Relaxed structures from a DFT study of gaseous ZnH(OEt); name: ethoxohydridozinc

They can include metastable forms and fragments. An ion may have rearranged or come apart. Learned potentials proposed many of the starting structures.

The neutral form of ZnH(OEt) (2 C, 6 H, 1 O and 1 Zn atoms, singlet), relaxed in ωB97X-D3(BJ):
10
pbc="F F F"
Zn -1.095 -1.564 0.965
H -1.961 -2.781 0.716
C 0.277 0.383 -0.962
C 0.509 0.738 0.501
O -0.093 -0.162 1.395
H 0.761 1.099 -1.631
H 0.683 -0.611 -1.184
H -0.795 0.383 -1.191
H 1.59 0.766 0.698
H 0.123 1.748 0.693

The cation of ZnH(OEt) (2 C, 6 H, 1 O and 1 Zn atoms, charge +1, doublet), relaxed in ωB97X-D3(BJ):
10
pbc="F F F"
Zn -1.182 -1.651 1.032
H -2.047 -2.859 0.806
C 0.29 0.398 -1.009
C 0.506 0.713 0.447
O -0.076 -0.105 1.36
H 0.808 1.128 -1.633
H 0.689 -0.591 -1.257
H -0.773 0.44 -1.264
H 1.578 0.781 0.763
H 0.206 1.746 0.756

The anion of ZnH(OEt) (2 C, 6 H, 1 O and 1 Zn atoms, charge -1, doublet), relaxed in ωB97X-D3(BJ):
10
pbc="F F F"
Zn 0.031 2.204 1.161
H -0.944 3.139 2.069
C 0.179 -1.361 -0.067
C 0.078 0 -0.762
O -0.676 0.902 -0.035
H 0.739 -2.084 -0.675
H 0.686 -1.247 0.896
H -0.823 -1.759 0.122
H 1.106 0.364 -0.95
H -0.376 -0.158 -1.76
